Relaxed structures from a DFT study of interstitial H near the interface of amorphous Al2O3 on amorphous InGaZnO4

They can include metastable forms and reference structures, such as a clean host or a free molecule. Learned potentials proposed many of the starting structures, and made any amorphous part.

A periodic cell (Al104Ga40HIn40O316Zn40, charge -1), relaxed in HSE06:
541
Lattice="11 11 0 -11 11 0 0 0 25.6374" pbc="T T T"
O -3.428 9.467 0.221
O 7.585 9.468 0.16
O 0.255 9.902 0.22
O 0.234 20.899 0.237
Ga -2.704 3.742 0.303
Ga -2.703 14.75 0.298
In 2.575 3.941 0.48
In 2.576 14.94 0.495
O 5.648 7.142 0.587
O -5.317 7.205 0.628
Zn -4.11 11.234 0.645
Zn 6.924 11.2 0.686
Zn 3.518 11.544 0.659
Zn -7.464 11.556 0.674
In -1.596 9.063 1.048
Ga 5.68 16.316 1.04
O -2.048 5.328 1.064
In -0.068 6.121 1.12
In -7.437 7.521 1.058
In 3.545 7.495 1.091
O 1.368 7.703 1.101
O -5.187 14.2 1.143
Ga -5.337 16.263 1.07
O -2.008 16.312 1.072
In -0.036 17.127 1.133
O 1.396 18.709 1.109
In -1.645 20.036 1.095
O 5.818 14.186 1.161
O 3.811 5.38 1.286
O 3.832 16.392 1.27
O -1.907 2.685 1.607
Zn 0.006 2.889 1.635
O -7.675 9.816 1.581
O 3.313 9.839 1.592
O -7.956 13.214 1.64
O -1.926 13.671 1.597
Zn -0.018 13.881 1.625
O 0.38 0.955 1.723
O 0.381 11.947 1.728
O 3.057 13.197 1.653
Zn -9.556 9.65 1.817
Zn 1.445 9.626 1.817
O 0.9 4.501 2.192
O 0.93 15.472 2.174
O -5.207 11.305 2.31
O 5.807 11.221 2.378
O -1.295 7.502 2.497
O -2.169 10.531 2.494
O 8.772 10.599 2.467
Ga 5.76 13.067 2.549
O -1.247 18.495 2.501
H 7.24 8.382 2.644
Ga -5.194 13.133 2.575
O -4.638 5.557 2.815
O -4.591 16.474 2.815
Zn -2.568 5.8 2.929
Zn -2.505 16.771 2.943
O -6.736 7.702 3.061
O 4.282 7.743 3.062
Ga -0.605 11.257 3.108
Ga 10.348 11.294 3.074
Ga -8.133 13.049 3.449
Zn -2.179 2.845 3.507
O 0.449 9.704 3.51
In -6.738 9.892 3.457
In 4.203 9.877 3.493
Ga 2.822 13.008 3.453
Zn -2.133 13.826 3.514
O 0.4 20.735 3.491
O 1.201 6.755 3.747
O 1.094 17.713 3.73
O -3.821 13.031 3.796
O 7.127 13.038 3.779
In 6.291 7.512 3.868
Ga -0.188 7.933 3.923
O 4.589 13.647 3.881
O -6.387 13.692 3.892
Zn 4.975 15.658 3.914
Ga 1.393 4.904 3.966
Ga 1.353 15.874 3.968
Ga -0.223 18.971 3.959
In -3.628 10.903 4.108
In 7.316 10.881 4.141
O -8.089 11.365 4.131
Zn -5.917 15.813 4.12
In -5.022 7.314 4.249
O 2.865 11.358 4.199
O 1.632 3.019 4.345
O -1.727 4.534 4.252
O -1.624 15.491 4.274
Zn 2.895 18.118 4.301
O -4.972 9.369 4.36
O 1.621 14.017 4.353
O -0.897 1.461 4.476
Zn 3.036 7.103 4.453
O -0.873 12.431 4.492
O 3.236 5.154 4.624
O 3.22 16.173 4.559
O 5.827 9.509 4.767
O -3.139 6.895 4.927
O -2.978 17.852 4.94
Zn -9.392 10.202 5.033
O -8.029 8.848 5.131
Zn 1.627 10.093 5.108
O 3.063 8.839 5.247
O -2.288 10.095 5.507
O 8.729 10.059 5.462
Ga -5.329 13.385 5.503
Ga 5.766 13.453 5.484
O 6.167 15.266 5.47
O -4.763 15.144 5.564
Zn 0.122 2.976 5.656
O -0.451 8.074 5.69
Zn 0.133 13.972 5.669
O 5.281 6.774 5.797
O -0.342 19.149 5.752
O 0.821 4.905 5.87
In -2.795 5.017 5.926
O -4.495 11.837 5.904
O 0.883 15.933 5.912
In -2.72 16 5.94
O 6.799 12.054 6.015
O -5.963 6.863 6.116
In 2.763 4.064 6.414
In 9.737 11.55 6.447
In 2.813 15.071 6.387
In -2.413 8.229 6.483
In -1.205 11.522 6.49
In -2.357 19.204 6.489
In 4.717 8.59 6.569
O -6.876 13.344 6.608
O 4.213 13.394 6.582
Zn 0.18 6.515 6.722
O -10.195 10.764 6.725
Zn 0.294 17.569 6.733
O 0.793 10.702 6.75
In -7.125 8.333 6.94
O -1.251 2.597 7.048
Zn -8.265 11.963 7.135
Zn 2.811 11.995 7.054
O -1.215 13.589 7.057
O 1.489 2.554 7.201
O 4.328 10.582 7.217
O 1.537 13.539 7.167
O -1.726 6.327 7.339
O -6.858 10.42 7.308
Zn -5.337 16.425 7.274
Zn -5.378 5.425 7.371
O -1.594 17.355 7.38
O 6.927 8.824 7.623
O 1.737 18.734 7.63
O 1.465 7.6 7.68
In -4.609 10.837 7.666
In 6.453 10.951 7.699
O -3.608 4.416 7.759
O -3.964 8.822 7.778
O -3.516 15.444 7.781
Ga 0.821 20.346 7.928
O 4.039 4.543 7.986
Ga 0.813 9.281 7.963
O 3.995 15.529 8.035
O -2.551 11.444 8.142
O 8.499 11.414 8.18
In -2.879 13.572 8.509
In 8.107 13.575 8.491
Ga -6.553 13.747 8.547
Ga 4.436 13.742 8.572
O 4.286 8.337 8.698
O -4.892 12.908 8.65
O 6.113 12.919 8.72
O -0.852 20.104 8.691
In 0.238 3.051 8.818
O -0.871 9.138 8.756
In 0.277 14.005 8.806
Zn -2.525 5.546 8.999
O -6.791 8.352 9.038
Ga 3.921 10.197 9.034
Zn -2.425 16.533 9.008
O -7.642 12.199 9.136
O 3.371 12.189 9.076
O 5.971 6.138 9.2
Ga -7.1 10.249 9.196
O -5.059 6.13 9.271
Zn 2.431 7.477 9.305
O 2.072 9.782 9.289
O -9.017 9.812 9.361
O -0.004 1.161 9.645
O -1.589 3.82 9.625
In -4.684 8.163 9.639
In 6.291 8.163 9.577
O 0.013 12.108 9.607
O -1.527 14.809 9.637
Zn 2.26 18.628 9.589
O 5.717 10.35 9.755
O -5.278 10.397 9.783
O 1.675 3.956 9.985
In -1.592 10.918 9.98
In 9.43 10.937 10.016
O 1.674 14.919 10.014
Zn 1.744 11.5 10.122
O -2.68 7.085 10.242
Ga -0.997 7.924 10.205
Zn -9.291 11.552 10.182
O -2.677 18.104 10.205
Ga -1.003 18.927 10.162
Ga 4.756 5.326 10.305
O -6.467 14.474 10.354
O 4.519 14.46 10.386
Ga 4.703 16.316 10.351
O 0.494 17.945 10.414
O 0.486 6.942 10.451
Zn -4.827 12.247 10.55
Zn 6.155 12.21 10.581
O -2.877 12.503 10.584
O 8.106 12.472 10.611
O 3.312 6.508 10.665
O 3.229 17.451 10.765
Ga 2.87 3.089 11.157
Ga 2.866 14.045 11.192
O -1.23 20.383 11.343
O -1.269 9.387 11.373
In 1.183 5.384 11.598
In 1.192 16.338 11.609
In -1.818 2.852 11.709
O 2.199 12.429 11.714
In -1.777 13.853 11.719
O -8.792 12.491 11.752
O -7.614 9.385 11.871
O 3.386 9.363 11.88
O -5.548 5.945 12.021
O 5.474 5.947 11.984
Zn -3.451 6.28 11.977
Ga -6.767 7.534 11.987
Ga 4.238 7.544 11.968
O -5.103 8.5 11.964
O 5.9 8.507 11.957
Zn -3.451 17.281 11.954
O -0.062 3.723 12.187
O -5.718 12.227 12.232
O 5.273 12.213 12.257
O -0.032 14.696 12.266
O -2.866 4.525 12.417
Zn -5.991 10.345 12.416
Zn 4.975 10.335 12.443
O -2.861 15.527 12.39
O 2.844 4.352 12.464
O 2.84 15.283 12.522
O -0.837 1.154 12.838
O -0.864 12.108 12.817
Ga 0.989 1.324 13.109
Ga 0.963 12.274 13.06
Ga -1.2 19.925 13.13
Ga -1.209 8.935 13.154
O -2.697 18.75 13.217
O -2.704 7.745 13.25
Ga 2.276 9.09 13.34
Zn 4.364 4.948 13.41
Ga -8.705 9.132 13.356
Zn 4.367 15.91 13.429
O 3.291 7.323 13.507
O 0.542 8.261 13.472
O 3.281 18.369 13.525
O 0.559 19.292 13.456
O 0.594 5.597 13.695
Ga 5.95 13.041 13.712
Ga -5.063 13.058 13.695
O 0.59 16.623 13.655
Ga -4.316 8.436 13.776
Ga 6.69 8.438 13.758
O -3.216 13.194 13.799
O 7.799 13.197 13.819
Al -0.001 3.995 13.937
O 1.542 10.746 13.914
O -9.448 10.785 13.942
O 5.88 14.844 14.023
O -5.125 14.866 14.004
Al -3.237 4.065 14.078
O -4.757 10.184 14.085
O 6.256 10.186 14.086
Al 0.076 14.997 14.052
Al -3.228 15.061 14.051
O 1.037 13.541 14.342
O 1.029 2.642 14.364
O -1.505 9.931 14.648
O 9.488 9.932 14.611
Al 0.645 6.968 14.7
Al 0.658 17.984 14.67
In -1.695 12.064 14.796
In 9.311 12.058 14.808
O -1.539 14.817 14.844
O -1.525 3.865 14.859
O -3.511 16.573 15.041
O -3.531 5.576 15.059
O -7.896 9.233 15.131
O 3.113 9.215 15.106
O -5.26 7.607 15.233
O 5.753 7.599 15.217
Al -7.346 7.507 15.337
Al 3.663 7.498 15.326
O 4.146 5.693 15.361
O 5.33 12.447 15.391
O -5.69 12.456 15.371
O 4.135 16.696 15.356
O -0.789 18.24 15.623
O -0.792 7.228 15.664
Al -9.05 10.446 15.685
Al 1.957 10.433 15.651
Al -4.822 10.936 15.678
Al 6.197 10.926 15.685
Al -5.168 5.68 15.84
O 1.996 6.763 15.763
Al -5.152 16.668 15.816
O 1.987 17.77 15.759
O 3.076 3.41 15.873
O 3.089 14.401 15.859
Al 1.396 2.544 16.129
Al 2.495 5.059 16.137
Al -2.365 6.487 16.083
Al -1.16 8.968 16.117
Al 1.422 13.522 16.093
O 0.685 15.266 16.122
Al 2.467 16.047 16.102
Al -2.352 17.488 16.064
Al -1.169 19.974 16.075
O -3.186 11.324 16.224
O 7.835 11.299 16.238
O -8.763 12.015 16.326
O 2.254 11.992 16.319
O -0.471 1.882 16.427
O 0.704 4.273 16.392
O -2.815 8.241 16.385
O 8.193 8.239 16.374
O 0.492 9.653 16.381
Al -6.401 13.755 16.428
Al 4.606 13.751 16.433
O 0.462 20.673 16.392
O -0.458 12.873 16.461
Al -1.159 3.576 16.688
Al -1.159 14.576 16.663
O 5.542 9.745 16.799
O -5.473 9.754 16.803
O -5.235 15.084 16.772
O 5.75 15.093 16.79
Al -4.496 8.214 16.937
Al 6.511 8.203 16.93
O -2.084 5.13 17.216
O -2.907 13.805 17.247
O 8.073 13.793 17.239
O -2.059 16.139 17.2
O -7.039 7.667 17.302
O 3.982 7.67 17.301
O -4.352 6.387 17.372
O -4.336 17.375 17.358
Al -3.715 4.302 17.633
Al -3.704 15.316 17.619
O -8.28 10.167 17.698
O 2.746 10.16 17.708
Al 7.905 12.144 17.787
Al -3.1 12.153 17.778
O 2.595 5.23 17.902
Al -6.816 9.314 17.85
Al 4.21 9.312 17.858
O -6.702 12.923 17.937
O 4.301 12.922 17.944
O 2.531 16.213 17.872
O 1.53 2.544 18.117
Al 1.007 9.576 18.086
O 1.546 13.571 18.069
Al 0.976 20.581 18.102
Al 2.641 12.045 18.154
Al -8.369 12.053 18.163
Al 2.732 17.878 18.34
Al 2.76 6.894 18.355
O -0.716 3.486 18.532
Al 1.119 4.327 18.502
O -0.817 9.084 18.527
O -0.672 14.509 18.5
O 1.382 7.944 18.575
Al -0.108 12.785 18.634
Al 1.15 15.304 18.627
O 1.373 18.947 18.571
O -0.816 20.084 18.569
Al -0.11 1.792 18.717
O -4.28 8.487 18.718
O 6.732 8.482 18.713
O -4.511 11.532 18.651
O 6.489 11.527 18.657
O -1.67 11.803 18.744
O 0.089 5.753 18.847
O 0.87 11.198 18.828
O 9.33 11.805 18.764
O -10.142 11.19 18.868
O 0.117 16.745 18.89
Al -3.807 6.775 19.15
Al -3.798 17.773 19.145
Al -1.55 5.042 19.216
Al -1.541 16.043 19.21
O -3.55 4.733 19.34
O -2.071 6.831 19.338
Al -0.311 7.428 19.264
O -3.535 15.737 19.328
O -2.06 17.825 19.329
Al -0.309 18.431 19.28
Al -5.881 12.501 19.475
Al 5.117 12.495 19.485
O -6.459 9.346 19.633
O 4.557 9.342 19.641
Al -1.517 10.291 19.639
Al 9.482 10.293 19.663
Al -4.625 9.961 19.791
Al 6.38 9.953 19.799
O -7.656 11.877 19.891
O 3.339 11.872 19.897
O 3.461 17.737 19.95
O 3.466 6.762 19.971
O 1.826 4.272 20.308
O 5.951 6.379 20.348
O 1.871 15.244 20.34
O -5.055 6.382 20.359
O 0.448 12.909 20.441
O -5.009 13.795 20.447
O 0.431 1.894 20.495
O -3.005 10.161 20.492
O 7.992 10.163 20.51
O 5.977 13.794 20.465
Al -6.157 7.762 20.738
Al -10.04 11.18 20.749
Al 0.971 11.194 20.711
Al 4.852 7.755 20.764
O 2.056 9.751 20.841
Al -4.853 15.616 20.783
Al 6.147 15.616 20.794
O -1.237 4.707 20.943
O -8.942 9.746 20.858
Al -7.254 10.461 20.948
O -5.429 11.346 20.88
O 5.57 11.342 20.888
O -1.233 15.703 20.941
Al 2.931 5.464 21.028
O 0.108 7.463 20.989
Al 3.75 10.447 20.957
O 0.103 18.466 21.004
O -0.558 10.361 21.07
Al 2.945 16.47 21.056
O -0.57 21.354 21.101
Al 1.294 3.028 21.447
O -4.802 8.783 21.446
O 6.207 8.774 21.456
Al 1.293 13.999 21.466
O 4.354 4.546 21.602
O 4.368 15.564 21.642
Al 0.061 5.772 21.802
Al 1.662 8.165 21.762
Al -4.403 12.659 21.809
Al 6.59 12.652 21.823
Al 0.052 16.775 21.81
Al 1.654 19.163 21.779
O -7.387 8.243 22.003
O 3.615 8.282 22.011
O 1.832 6.284 22.146
Al -3.413 9.618 22.122
Al 7.589 9.613 22.139
O -2.742 13.34 22.242
O 8.25 13.34 22.249
O 1.822 17.276 22.151
O -3.821 4.849 22.308
O -3.821 15.845 22.296
Al -2.134 4.2 22.39
Al -2.135 15.197 22.388
O 0.992 11.461 22.521
O -8.332 13.448 22.484
O 2.68 13.452 22.494
O 0.44 3.986 22.629
O -10.011 11.43 22.555
O 0.434 14.972 22.63
O -7.148 10.937 22.749
O 3.862 10.939 22.762
Al -0.397 10.234 22.86
Al -6.872 14.354 22.893
Al 4.135 14.354 22.915
Al -0.409 21.222 22.887
O -1.948 9.073 22.974
O 9.048 9.061 22.991
O -4.012 11.102 22.993
O 6.983 11.098 23.008
O -1.22 5.94 23.074
O -5.405 13.384 23.109
O 5.598 13.38 23.133
O -1.222 16.932 23.083
O 0.758 8.85 23.262
Al -8.548 11.851 23.309
Al 2.456 11.851 23.297
O 0.747 19.835 23.277
O 5.024 6.441 23.524
O -5.974 6.449 23.599
Al -6.857 7.916 23.63
Al 4.14 7.904 23.634
Al -4.429 5.758 23.71
Al -1.727 7.46 23.744
Al -5.658 10.84 23.711
Al 5.346 10.822 23.738
Al -4.436 16.749 23.703
Al -1.73 18.45 23.769
Al -2.305 12.72 23.859
Al 8.69 12.719 23.865
O -1.694 3.54 24.19
O -3.424 7.163 24.18
O -5.635 9.134 24.225
O 5.357 9.116 24.241
O -1.013 11.525 24.165
O 9.977 11.526 24.175
O -1.692 14.535 24.191
O -3.429 18.144 24.192
Al 0.095 3.911 24.318
Al 0.095 14.916 24.322
O -6.954 14.47 24.657
O 4.046 14.451 24.681
O 2.825 8.039 24.766
O 2.823 19.06 24.753
Al 1.036 8.389 24.999
O -8.872 11.527 24.967
O 2.123 11.532 24.952
Al -5.294 13.642 25.001
Al 5.703 13.621 25.023
Al 1.026 19.396 25.015
O -4.323 4.612 25.105
O -4.318 15.588 25.082
O 0.991 5.113 25.208
O -0.744 7.66 25.208
Al -4.447 8.226 25.178
Al 6.546 8.202 25.196
O -5.821 11.808 25.2
O 5.197 11.788 25.237
O -3.506 12.946 25.162
O 7.498 12.955 25.178
O 1.005 16.114 25.206
O -0.744 18.651 25.23
O 0.56 2.557 25.331
O 0.559 13.558 25.335
Al 0.415 0.728 25.497
Al 0.418 11.733 25.495
